Relaxed point defects in PbSe (Cmcm)

Each is one defect in a periodic cell, named by the atoms that it adds and removes. Nearby atoms may have rearranged, and its site needn't be the most stable one. Unless it was free, the lattice is the bulk crystal's, which may come from another functional.

One interstitial Te atom (Pb24Se24Te, charge -2), loosely relaxed in r2SCAN+rVV10:
49
Lattice="0 -11.9976 0 -6.414 -5.9988 8.8628 -6.414 -5.9988 -8.8628" pbc="T T T"
Pb -6.391 -16.515 -7.749
Se -6.403 -13.685 -7.722
Se -8.545 -16.341 -5.567
Se -6.474 -10.381 -5.609
Se -4.384 -4.534 -5.64
Pb -8.535 -13.527 -5.49
Pb -6.399 -7.542 -5.514
Pb -4.286 -13.692 -5.422
Pb -6.41 -16.464 -3.361
Pb -8.524 -10.476 -3.34
Pb -4.403 -10.254 -3.302
Se -8.526 -19.665 -3.25
Se -6.451 -13.612 -3.236
Se -4.355 -7.457 -3.226
Pb -2.18 -4.976 -3.003
Se -2.146 -10.364 -1.157
Se -8.538 -16.383 -1.135
Pb -4.264 -13.542 -1.114
Se -6.41 -10.356 -1.116
Pb -10.649 -19.47 -1.05
Pb -8.547 -13.577 -0.976
Se -10.511 -10.307 -0.963
Pb -6.391 -7.477 -1.017
Se -4.446 -4.372 -1.035
Pb -2.092 -7.583 -0.924
Pb -10.816 -16.522 1.016
Se -10.898 -13.639 0.978
Pb -8.459 -10.391 1.019
Se -6.258 -13.614 1.086
Pb -4.209 -10.544 1.074
Pb -2.218 -4.409 1.1
Se -8.537 -19.622 1.205
Pb -6.53 -16.431 1.201
Se -2.163 -13.604 1.16
Se -4.262 -7.673 1.174
Se -8.869 -15.503 2.882
Pb -8.603 -12.767 3.244
Se -6.245 -10.64 3.287
Se -4.279 -4.378 3.299
Pb -4.313 -13.524 3.422
Pb -6.277 -7.816 3.399
Te -8.357 -17.638 4.249
Se -8.589 -8.254 5.516
Pb -4.281 -10.467 5.559
Se -4.214 -7.624 5.629
Se -6.367 -13.552 5.692
Pb -6.123 -16.344 5.75
Se -6.415 -10.309 7.735
Pb -6.481 -7.454 7.741

One interstitial Te atom (Pb24Se24Te), relaxed in r2SCAN+rVV10:
49
Lattice="0 -11.9976 0 -6.414 -5.9988 8.8628 -6.414 -5.9988 -8.8628" pbc="T T T"
Pb -6.242 -16.416 -7.689
Se -6.29 -13.566 -7.621
Se -6.533 -10.294 -5.728
Se -8.553 -16.323 -5.554
Pb -8.541 -13.511 -5.601
Pb -6.514 -7.48 -5.588
Pb -4.217 -13.53 -5.525
Se -4.197 -4.365 -5.548
Pb -4.531 -10.434 -3.586
Pb -6.393 -16.467 -3.378
Pb -8.557 -10.451 -3.372
Se -8.559 -19.65 -3.306
Se -6.416 -13.637 -3.327
Se -4.264 -7.649 -3.305
Te -2.184 -11.62 -1.978
Se -8.555 -16.347 -1.188
Pb -8.587 -13.542 -1.153
Se -10.71 -10.358 -1.163
Se -6.385 -10.399 -1.184
Pb -2.262 -6.981 -1.229
Se -4.32 -4.479 -1.224
Pb -10.773 -19.519 -1.107
Pb -6.408 -7.577 -1.106
Pb -4.481 -13.652 -1.035
Se -2.021 -9.591 -0.438
Pb -10.691 -16.511 1.017
Pb -6.434 -16.535 1.01
Pb -8.517 -10.489 1.034
Pb -2.148 -4.377 1.016
Se -8.551 -19.685 1.091
Se -10.684 -13.677 1.141
Se -2.148 -13.585 1.13
Pb -4.267 -10.412 1.137
Se -6.438 -13.681 1.156
Se -4.33 -7.563 1.176
Se -8.557 -16.472 3.203
Se -6.408 -10.359 3.247
Se -4.22 -4.347 3.156
Pb -8.587 -13.693 3.288
Pb -4.269 -13.517 3.291
Pb -6.463 -7.521 3.279
Pb -6.185 -16.399 5.335
Pb -8.499 -10.724 5.315
Se -8.465 -8.008 5.412
Pb -4.261 -10.444 5.452
Se -4.277 -7.609 5.538
Se -6.456 -13.616 5.586
Se -6.39 -10.516 7.664
Pb -6.284 -7.689 7.758

One interstitial Te atom (Pb24Se24Te, charge +2), loosely relaxed in r2SCAN+rVV10:
49
Lattice="0 -11.9976 0 -6.414 -5.9988 8.8628 -6.414 -5.9988 -8.8628" pbc="T T T"
Pb -6.422 -16.366 -7.842
Se -6.447 -13.58 -7.737
Se -4.361 -4.48 -5.719
Se -8.544 -16.319 -5.597
Se -6.477 -10.279 -5.634
Pb -4.228 -13.589 -5.451
Pb -8.547 -13.495 -5.486
Pb -6.544 -7.429 -5.486
Pb -8.477 -10.404 -3.363
Pb -4.523 -10.427 -3.422
Se -8.548 -19.603 -3.276
Pb -6.398 -16.447 -3.334
Se -6.402 -13.621 -3.299
Se -4.437 -7.574 -3.302
Se -2.053 -10.138 -1.489
Se -8.516 -16.436 -1.139
Pb -8.526 -13.621 -1.061
Se -6.384 -10.391 -1.146
Se -10.658 -10.262 -1.148
Pb -6.466 -7.533 -1.056
Se -4.311 -4.378 -1.141
Pb -10.669 -19.447 -0.995
Pb -4.443 -13.541 -1.003
Pb -2.265 -7.3 -0.894
Pb -8.51 -10.517 0.938
Pb -10.72 -16.497 1.075
Se -10.71 -13.689 1.138
Se -2.239 -13.515 1.144
Pb -4.29 -10.414 1.14
Pb -2.179 -4.337 1.125
Se -8.529 -19.77 1.184
Pb -6.46 -16.517 1.153
Se -4.29 -7.623 1.173
Se -6.5 -13.723 1.281
Se -8.737 -16.923 3.12
Se -6.398 -10.489 3.203
Pb -9.024 -12.931 3.301
Pb -6.559 -7.691 3.293
Pb -4.364 -13.535 3.404
Se -4.287 -4.356 3.356
Te -7.629 -15.168 4.974
Pb -4.155 -10.542 5.467
Se -8.55 -19.625 5.61
Pb -5.756 -17.378 5.624
Se -4.138 -7.766 5.62
Pb -8.518 -10.403 5.681
Se -6.246 -13.068 5.816
Se -6.486 -10.304 7.738
Pb -6.533 -7.57 7.979

One interstitial Te atom (Pb24Se24Te, charge +4), loosely relaxed in r2SCAN+rVV10:
49
Lattice="0 -11.9976 0 -6.414 -5.9988 8.8628 -6.414 -5.9988 -8.8628" pbc="T T T"
Pb -5.702 -17.038 -7.803
Se -6.648 -13.812 -7.708
Se -6.46 -10.379 -5.602
Pb -4.308 -13.525 -5.499
Pb -6.483 -7.58 -5.497
Se -4.233 -4.335 -5.55
Se -8.558 -16.151 -5.085
Pb -8.544 -13.239 -5.06
Pb -4.315 -10.402 -3.454
Pb -8.557 -10.272 -3.381
Se -4.374 -7.574 -3.355
Se -8.547 -19.464 -3.169
Pb -6.292 -16.385 -3.215
Se -6.313 -13.539 -3.189
Se -2.16 -10.317 -1.455
Pb -2.176 -7.426 -1.455
Se -10.655 -10.296 -1.178
Se -6.457 -10.286 -1.193
Pb -10.719 -19.488 -1.089
Se -8.55 -16.259 -1.094
Pb -4.118 -13.576 -1.138
Pb -8.551 -13.437 -1.07
Pb -6.389 -7.476 -1.081
Se -4.234 -4.38 -1.071
Pb -4.93 -11.009 0.998
Pb -10.588 -16.461 1.11
Pb -6.454 -16.442 1.1
Se -10.682 -13.587 1.14
Pb -8.538 -10.263 1.083
Pb -2.156 -4.449 1.127
Se -8.545 -19.483 1.167
Se -6.416 -13.581 1.161
Se -2.149 -13.57 1.164
Te -2.097 -9.647 1.239
Se -4.032 -7.844 1.178
Se -8.545 -16.243 3.258
Pb -8.537 -13.421 3.337
Se -6.423 -10.355 3.305
Se -4.254 -4.402 3.294
Pb -4.266 -13.597 3.375
Pb -6.353 -7.548 3.359
Se -8.534 -19.643 5.46
Pb -6.404 -16.478 5.451
Se -6.354 -13.637 5.538
Pb -8.53 -10.448 5.579
Pb -4.36 -10.424 5.676
Se -4.365 -7.576 5.671
Se -6.473 -10.424 7.785
Pb -6.507 -7.635 7.779

One interstitial Te atom (Pb24Se24Te, charge -1, atomic moments summing to 0.5 μB), loosely relaxed in r2SCAN+rVV10:
49
Lattice="0 -11.9976 0 -6.414 -5.9988 8.8628 -6.414 -5.9988 -8.8628" pbc="T T T"
Pb -6.393 -16.505 -7.743
Se -6.403 -13.68 -7.734
Se -8.541 -16.338 -5.563
Se -6.454 -10.367 -5.592
Se -4.343 -4.551 -5.595
Pb -8.525 -13.525 -5.5
Pb -6.362 -7.523 -5.505
Pb -4.33 -13.716 -5.439
Se -8.526 -19.665 -3.26
Pb -6.421 -16.451 -3.334
Pb -8.544 -10.474 -3.322
Se -4.292 -7.515 -3.264
Se -6.446 -13.606 -3.249
Pb -4.466 -10.301 -3.243
Pb -2.224 -4.847 -3.008
Se -8.543 -16.404 -1.142
Pb -4.251 -13.486 -1.094
Se -6.448 -10.367 -1.068
Se -2.141 -10.368 -1.115
Se -4.393 -4.321 -1.068
Pb -10.597 -19.471 -1.033
Pb -8.553 -13.598 -1.001
Se -10.527 -10.307 -0.978
Pb -2.097 -7.593 -0.961
Pb -6.412 -7.506 -1.031
Pb -10.86 -16.501 1.024
Se -10.858 -13.636 1
Se -6.278 -13.627 1.092
Pb -4.219 -10.513 1.105
Pb -8.508 -10.418 1.071
Pb -2.212 -4.412 1.128
Se -8.545 -19.638 1.161
Pb -6.503 -16.453 1.163
Se -2.149 -13.614 1.151
Se -4.264 -7.652 1.15
Se -8.793 -15.582 2.779
Pb -8.477 -12.89 3.341
Se -6.29 -10.585 3.297
Se -4.294 -4.379 3.315
Pb -4.3 -13.537 3.395
Pb -6.247 -7.764 3.382
Te -8.423 -17.628 4.232
Pb -4.291 -10.481 5.536
Se -6.413 -13.572 5.615
Se -8.594 -8.129 5.564
Se -4.219 -7.639 5.613
Pb -6.142 -16.348 5.758
Se -6.446 -10.314 7.716
Pb -6.462 -7.472 7.754

One interstitial Te atom (Pb24Se24Te, charge +1, atomic moments summing to 0.7 μB), relaxed in r2SCAN+rVV10:
49
Lattice="0 -11.9976 0 -6.414 -5.9988 8.8628 -6.414 -5.9988 -8.8628" pbc="T T T"
Pb -6.285 -16.433 -7.696
Se -6.348 -13.589 -7.69
Se -6.509 -10.294 -5.711
Pb -8.536 -13.521 -5.605
Pb -4.252 -13.519 -5.575
Pb -6.497 -7.473 -5.567
Se -4.228 -4.358 -5.568
Se -8.544 -16.335 -5.547
Pb -4.541 -10.408 -3.573
Pb -6.415 -16.444 -3.373
Pb -8.548 -10.472 -3.372
Se -8.549 -19.662 -3.304
Se -6.398 -13.614 -3.317
Se -4.255 -7.628 -3.298
Te -2.124 -11.689 -2.05
Se -8.551 -16.341 -1.184
Se -10.726 -10.381 -1.19
Se -6.372 -10.396 -1.167
Pb -2.201 -7.041 -1.208
Se -4.28 -4.362 -1.208
Pb -10.75 -19.54 -1.108
Pb -8.582 -13.53 -1.148
Pb -6.419 -7.576 -1.118
Pb -4.519 -13.582 -1.009
Se -2.113 -9.676 -0.488
Pb -10.676 -16.508 1.037
Pb -6.465 -16.515 1.019
Pb -8.544 -10.497 1.045
Pb -2.117 -4.363 0.986
Se -8.552 -19.686 1.078
Se -2.13 -13.574 1.142
Se -10.656 -13.677 1.157
Se -6.439 -13.675 1.158
Pb -4.35 -10.434 1.196
Se -4.305 -7.597 1.162
Se -8.551 -16.442 3.209
Pb -6.443 -7.57 3.244
Se -4.198 -4.327 3.178
Pb -8.569 -13.659 3.33
Pb -4.221 -13.497 3.301
Se -6.445 -10.401 3.271
Pb -6.144 -16.42 5.292
Se -8.487 -7.987 5.301
Pb -8.591 -10.7 5.37
Pb -4.258 -10.439 5.479
Se -4.284 -7.612 5.532
Se -6.456 -13.672 5.6
Se -6.393 -10.479 7.668
Pb -6.206 -7.672 7.82

One interstitial Te atom (Pb24Se24Te, charge +3, atomic moments summing to 0.7 μB), loosely relaxed in r2SCAN+rVV10:
49
Lattice="0 -11.9976 0 -6.414 -5.9988 8.8628 -6.414 -5.9988 -8.8628" pbc="T T T"
Pb -6.419 -16.377 -7.809
Se -6.44 -13.58 -7.71
Se -4.336 -4.497 -5.693
Se -8.557 -16.32 -5.586
Se -6.471 -10.293 -5.62
Pb -4.217 -13.617 -5.464
Pb -8.553 -13.493 -5.481
Pb -6.516 -7.451 -5.47
Pb -4.561 -10.56 -3.419
Pb -8.464 -10.386 -3.367
Se -8.561 -19.592 -3.273
Pb -6.411 -16.452 -3.309
Se -6.398 -13.635 -3.304
Se -4.334 -7.688 -3.321
Se -2.088 -10.194 -1.38
Se -8.539 -16.42 -1.147
Pb -8.533 -13.609 -1.059
Se -6.394 -10.375 -1.148
Se -10.662 -10.256 -1.135
Pb -6.44 -7.536 -1.089
Se -4.306 -4.381 -1.136
Pb -10.677 -19.449 -0.997
Pb -4.447 -13.547 -0.978
Pb -2.247 -7.316 -0.832
Pb -8.483 -10.495 0.92
Se -8.525 -19.736 1.148
Pb -10.735 -16.476 1.055
Pb -6.465 -16.504 1.124
Se -10.731 -13.676 1.124
Pb -4.273 -10.395 1.147
Pb -2.151 -4.327 1.104
Se -2.212 -13.508 1.161
Se -4.301 -7.601 1.172
Se -6.5 -13.713 1.258
Se -8.744 -16.852 3.142
Pb -9.02 -12.92 3.228
Se -6.41 -10.479 3.202
Pb -6.569 -7.683 3.302
Se -4.274 -4.344 3.325
Pb -4.337 -13.522 3.361
Te -7.719 -15.197 5.102
Pb -4.213 -10.539 5.457
Se -8.551 -19.621 5.606
Se -4.191 -7.741 5.62
Pb -5.655 -5.313 5.582
Pb -8.539 -10.401 5.673
Se -6.272 -13.104 5.779
Se -6.477 -10.296 7.724
Pb -6.537 -7.548 7.929

One interstitial Te atom (Pb24Se24Te, charge +4), relaxed in HSE06:
49
Lattice="0 -11.9976 0 -6.414 -5.9988 8.8628 -6.414 -5.9988 -8.8628" pbc="T T T"
Pb -5.709 -17.021 -7.79
Se -6.668 -13.842 -7.704
Se -6.472 -10.378 -5.601
Pb -4.298 -13.545 -5.497
Pb -6.497 -7.594 -5.503
Se -4.218 -4.336 -5.538
Se -8.554 -16.133 -5.098
Pb -8.541 -13.249 -5.049
Pb -4.311 -10.384 -3.456
Pb -8.559 -10.277 -3.382
Se -4.389 -7.575 -3.358
Se -8.55 -19.483 -3.16
Pb -6.291 -16.365 -3.203
Se -6.311 -13.544 -3.183
Se -2.163 -10.291 -1.464
Pb -2.173 -7.432 -1.477
Se -10.657 -10.299 -1.176
Se -6.462 -10.293 -1.194
Pb -10.713 -19.506 -1.09
Se -8.552 -16.257 -1.085
Pb -4.111 -13.589 -1.137
Pb -8.555 -13.45 -1.064
Pb -6.399 -7.498 -1.09
Se -4.227 -4.373 -1.076
Pb -4.936 -11.015 0.998
Pb -10.6 -16.43 1.111
Pb -6.447 -16.414 1.102
Se -10.69 -13.573 1.146
Pb -8.542 -10.253 1.089
Pb -2.149 -4.431 1.126
Se -8.543 -19.485 1.173
Se -6.406 -13.569 1.167
Se -2.145 -13.572 1.155
Te -2.114 -9.607 1.233
Se -4.012 -7.866 1.184
Se -8.545 -16.242 3.24
Pb -8.54 -13.432 3.339
Se -6.431 -10.357 3.3
Se -4.242 -4.409 3.288
Pb -4.254 -13.621 3.363
Pb -6.365 -7.567 3.36
Se -8.531 -19.649 5.456
Pb -6.404 -16.457 5.451
Se -6.334 -13.636 5.534
Pb -8.527 -10.443 5.589
Pb -4.357 -10.411 5.681
Se -4.364 -7.585 5.673
Se -6.47 -10.419 7.776
Pb -6.509 -7.644 7.786

One interstitial Te atom (Pb24Se24Te, charge +3, atomic moments summing to 0.7 μB), relaxed in HSE06:
49
Lattice="0 -11.9976 0 -6.414 -5.9988 8.8628 -6.414 -5.9988 -8.8628" pbc="T T T"
Pb -6.408 -16.38 -7.787
Se -6.439 -13.598 -7.713
Se -4.33 -4.498 -5.698
Se -8.561 -16.323 -5.584
Se -6.477 -10.292 -5.626
Pb -4.209 -13.624 -5.462
Pb -8.546 -13.507 -5.479
Pb -6.52 -7.458 -5.465
Pb -4.556 -10.546 -3.43
Pb -8.457 -10.368 -3.366
Se -8.56 -19.585 -3.266
Pb -6.409 -16.44 -3.306
Se -6.396 -13.636 -3.3
Se -4.33 -7.703 -3.322
Se -2.073 -10.161 -1.42
Se -8.546 -16.415 -1.158
Se -6.396 -10.364 -1.153
Pb -8.528 -13.615 -1.066
Se -10.649 -10.244 -1.125
Pb -6.438 -7.536 -1.094
Se -4.309 -4.386 -1.135
Pb -10.687 -19.449 -1.012
Pb -4.441 -13.563 -0.988
Pb -2.248 -7.309 -0.833
Pb -8.467 -10.49 0.944
Pb -10.722 -16.465 1.065
Pb -6.481 -16.485 1.13
Se -10.748 -13.676 1.112
Pb -2.149 -4.321 1.096
Se -8.53 -19.732 1.154
Se -2.214 -13.52 1.16
Pb -4.284 -10.387 1.165
Se -4.291 -7.608 1.171
Se -6.491 -13.707 1.251
Se -8.742 -16.828 3.168
Pb -9.041 -12.945 3.228
Se -6.399 -10.478 3.202
Pb -6.575 -7.69 3.302
Se -4.275 -4.331 3.319
Pb -4.346 -13.521 3.361
Te -7.717 -15.197 5.135
Pb -4.217 -10.542 5.463
Se -8.551 -19.624 5.591
Se -4.186 -7.763 5.624
Pb -5.63 -5.327 5.58
Pb -8.549 -10.401 5.676
Se -6.294 -13.113 5.769
Se -6.479 -10.305 7.721
Pb -6.563 -7.559 7.915

One interstitial Te atom (Pb24Se24Te, charge +2), loosely relaxed in HSE06:
49
Lattice="0 -11.9976 0 -6.414 -5.9988 8.8628 -6.414 -5.9988 -8.8628" pbc="T T T"
Pb -6.415 -16.364 -7.82
Se -6.448 -13.591 -7.742
Se -4.365 -4.478 -5.73
Se -8.548 -16.327 -5.596
Se -6.485 -10.277 -5.639
Pb -8.546 -13.515 -5.483
Pb -6.554 -7.438 -5.478
Pb -4.217 -13.595 -5.449
Pb -8.47 -10.39 -3.359
Pb -4.524 -10.421 -3.431
Se -8.551 -19.6 -3.27
Pb -6.39 -16.434 -3.326
Se -6.395 -13.62 -3.292
Se -4.441 -7.579 -3.31
Se -2.026 -10.099 -1.544
Se -8.522 -16.439 -1.147
Pb -8.524 -13.635 -1.062
Se -6.385 -10.382 -1.149
Se -10.644 -10.259 -1.134
Pb -6.474 -7.538 -1.065
Se -4.312 -4.384 -1.143
Pb -10.684 -19.449 -1.017
Pb -4.437 -13.565 -1.004
Pb -2.257 -7.288 -0.899
Pb -8.491 -10.516 0.955
Pb -10.701 -16.486 1.094
Se -10.729 -13.687 1.131
Se -2.239 -13.526 1.143
Pb -2.171 -4.329 1.118
Se -8.532 -19.769 1.186
Pb -6.477 -16.496 1.156
Pb -4.301 -10.408 1.161
Se -4.281 -7.628 1.165
Se -6.496 -13.72 1.283
Se -8.73 -16.909 3.151
Se -6.386 -10.493 3.204
Pb -9.051 -12.929 3.299
Pb -6.565 -7.703 3.293
Pb -4.373 -13.534 3.402
Se -4.286 -4.347 3.351
Te -7.636 -15.152 4.995
Pb -4.166 -10.545 5.473
Se -8.55 -19.633 5.597
Se -4.126 -7.779 5.628
Pb -5.734 -5.393 5.621
Pb -8.523 -10.4 5.691
Se -6.266 -13.081 5.803
Se -6.483 -10.306 7.732
Pb -6.549 -7.578 7.971

One interstitial Te atom (Pb24Se24Te, charge +1, atomic moments summing to 0.7 μB), loosely relaxed in HSE06:
49
Lattice="0 -11.9976 0 -6.414 -5.9988 8.8628 -6.414 -5.9988 -8.8628" pbc="T T T"
Pb -6.293 -16.417 -7.698
Se -6.355 -13.595 -7.695
Se -6.507 -10.292 -5.709
Se -8.546 -16.333 -5.55
Pb -8.537 -13.533 -5.601
Pb -4.253 -13.531 -5.575
Pb -6.502 -7.487 -5.578
Se -4.23 -4.356 -5.565
Pb -4.54 -10.4 -3.568
Pb -6.413 -16.43 -3.372
Pb -8.545 -10.455 -3.365
Se -8.55 -19.663 -3.305
Se -6.395 -13.613 -3.307
Se -4.255 -7.625 -3.304
Te -2.121 -11.705 -2.042
Se -8.549 -16.339 -1.184
Pb -8.582 -13.544 -1.152
Se -10.727 -10.379 -1.197
Se -6.376 -10.396 -1.172
Pb -2.195 -7.056 -1.219
Se -4.285 -4.361 -1.207
Pb -10.748 -19.555 -1.107
Pb -6.418 -7.591 -1.124
Pb -4.517 -13.593 -1.015
Se -2.116 -9.702 -0.514
Pb -10.671 -16.494 1.039
Pb -6.472 -16.5 1.026
Pb -8.546 -10.48 1.047
Pb -2.115 -4.35 0.99
Se -8.551 -19.683 1.08
Se -2.128 -13.572 1.135
Se -10.658 -13.679 1.156
Se -6.43 -13.677 1.154
Pb -4.345 -10.421 1.191
Se -4.297 -7.605 1.162
Se -8.554 -16.441 3.215
Pb -6.448 -7.58 3.243
Se -4.213 -4.323 3.191
Pb -8.571 -13.672 3.324
Pb -4.211 -13.509 3.288
Se -6.443 -10.4 3.267
Pb -6.152 -16.409 5.305
Se -8.484 -7.966 5.305
Pb -8.589 -10.687 5.387
Pb -4.258 -10.423 5.487
Se -4.285 -7.611 5.539
Se -6.449 -13.672 5.6
Se -6.393 -10.482 7.675
Pb -6.202 -7.683 7.82

One interstitial Te atom (Pb24Se24Te), loosely relaxed in HSE06:
49
Lattice="0 -11.9976 0 -6.414 -5.9988 8.8628 -6.414 -5.9988 -8.8628" pbc="T T T"
Pb -6.249 -16.397 -7.692
Se -6.298 -13.57 -7.63
Se -6.53 -10.294 -5.724
Se -8.556 -16.322 -5.554
Pb -8.541 -13.526 -5.6
Pb -6.522 -7.495 -5.597
Pb -4.219 -13.545 -5.531
Se -4.197 -4.368 -5.546
Pb -4.524 -10.429 -3.577
Pb -6.389 -16.452 -3.37
Pb -8.558 -10.436 -3.371
Se -8.558 -19.651 -3.306
Se -6.416 -13.636 -3.32
Se -4.264 -7.649 -3.309
Te -2.182 -11.622 -1.958
Se -8.554 -16.345 -1.189
Pb -8.588 -13.555 -1.157
Se -10.708 -10.356 -1.165
Se -6.392 -10.398 -1.191
Pb -2.259 -6.991 -1.247
Se -4.327 -4.488 -1.218
Pb -10.776 -19.534 -1.111
Pb -6.402 -7.591 -1.109
Pb -4.48 -13.669 -1.039
Se -2.031 -9.602 -0.452
Pb -10.69 -16.495 1.018
Pb -6.435 -16.517 1.016
Pb -8.517 -10.476 1.037
Pb -2.143 -4.362 1.014
Se -8.55 -19.684 1.092
Se -10.684 -13.679 1.142
Se -2.145 -13.579 1.123
Pb -4.269 -10.399 1.138
Se -6.434 -13.683 1.154
Se -4.318 -7.569 1.175
Se -8.559 -16.473 3.202
Se -4.219 -4.344 3.152
Pb -8.583 -13.706 3.286
Pb -4.264 -13.532 3.282
Se -6.412 -10.362 3.25
Pb -6.466 -7.539 3.275
Pb -6.185 -16.391 5.338
Pb -8.505 -10.708 5.336
Se -8.466 -7.985 5.418
Pb -4.263 -10.429 5.462
Se -4.274 -7.609 5.543
Se -6.45 -13.613 5.587
Se -6.385 -10.519 7.668
Pb -6.281 -7.702 7.757

One interstitial Te atom (Pb24Se24Te, charge -2), relaxed in HSE06:
49
Lattice="0 -11.9976 0 -6.414 -5.9988 8.8628 -6.414 -5.9988 -8.8628" pbc="T T T"
Pb -6.387 -16.508 -7.75
Se -6.409 -13.692 -7.73
Se -8.541 -16.34 -5.579
Se -6.468 -10.374 -5.61
Se -4.391 -4.534 -5.632
Pb -8.536 -13.541 -5.485
Pb -6.402 -7.549 -5.514
Pb -4.28 -13.7 -5.427
Pb -6.408 -16.451 -3.356
Pb -8.516 -10.458 -3.342
Pb -4.412 -10.25 -3.276
Se -8.523 -19.665 -3.238
Se -6.45 -13.616 -3.233
Se -4.348 -7.464 -3.241
Pb -2.172 -4.95 -3.002
Se -2.157 -10.362 -1.173
Pb -10.652 -19.472 -1.054
Se -8.537 -16.379 -1.127
Pb -4.266 -13.565 -1.103
Se -6.422 -10.353 -1.106
Pb -8.551 -13.586 -0.977
Se -10.5 -10.291 -0.963
Pb -6.39 -7.491 -1.022
Se -4.44 -4.38 -1.046
Pb -2.096 -7.589 -0.936
Pb -10.825 -16.501 1.001
Se -10.899 -13.655 0.989
Pb -8.464 -10.385 1.029
Se -6.256 -13.606 1.096
Pb -4.211 -10.536 1.083
Pb -2.209 -4.403 1.108
Se -8.537 -19.627 1.225
Pb -6.52 -16.413 1.193
Se -2.163 -13.611 1.154
Se -4.258 -7.684 1.177
Se -8.861 -15.498 2.872
Pb -8.606 -12.756 3.272
Se -6.246 -10.636 3.296
Se -4.272 -4.367 3.304
Pb -4.316 -13.531 3.421
Pb -6.286 -7.826 3.393
Te -8.374 -17.626 4.224
Se -8.586 -8.241 5.494
Pb -4.283 -10.466 5.555
Se -4.211 -7.634 5.627
Se -6.361 -13.57 5.689
Pb -6.129 -16.358 5.754
Se -6.424 -10.312 7.709
Pb -6.472 -7.47 7.752

One interstitial Te atom (Pb24Se24Te, charge -1, atomic moments summing to 0.4 μB), relaxed in HSE06:
49
Lattice="0 -11.9976 0 -6.414 -5.9988 8.8628 -6.414 -5.9988 -8.8628" pbc="T T T"
Pb -6.39 -16.499 -7.733
Se -6.408 -13.686 -7.737
Se -8.54 -16.336 -5.571
Se -6.444 -10.364 -5.593
Se -4.35 -4.545 -5.589
Pb -8.525 -13.535 -5.496
Pb -6.363 -7.535 -5.5
Pb -4.329 -13.723 -5.438
Pb -6.427 -16.446 -3.334
Pb -8.535 -10.458 -3.319
Se -4.285 -7.528 -3.279
Se -8.526 -19.665 -3.249
Se -6.443 -13.616 -3.246
Pb -4.466 -10.302 -3.217
Pb -2.215 -4.817 -3.026
Se -8.542 -16.393 -1.141
Pb -4.254 -13.509 -1.08
Se -6.457 -10.363 -1.058
Se -2.148 -10.368 -1.124
Se -4.374 -4.328 -1.087
Pb -10.598 -19.474 -1.035
Pb -8.558 -13.601 -1.004
Se -10.513 -10.293 -0.975
Pb -2.1 -7.601 -0.976
Pb -6.41 -7.517 -1.03
Pb -10.874 -16.481 1.003
Se -10.856 -13.647 1.011
Pb -6.488 -16.433 1.148
Se -6.287 -13.621 1.107
Pb -4.22 -10.513 1.111
Pb -8.508 -10.409 1.09
Pb -2.203 -4.412 1.14
Se -8.55 -19.635 1.172
Se -2.151 -13.624 1.152
Se -4.262 -7.664 1.156
Se -8.793 -15.567 2.752
Se -6.282 -10.582 3.302
Se -4.29 -4.372 3.319
Pb -4.297 -13.545 3.396
Pb -8.469 -12.88 3.369
Pb -6.262 -7.775 3.384
Te -8.432 -17.61 4.201
Pb -4.291 -10.477 5.537
Se -8.594 -8.117 5.547
Se -6.414 -13.594 5.606
Se -4.222 -7.647 5.611
Pb -6.149 -16.362 5.769
Se -6.465 -10.317 7.689
Pb -6.456 -7.485 7.766
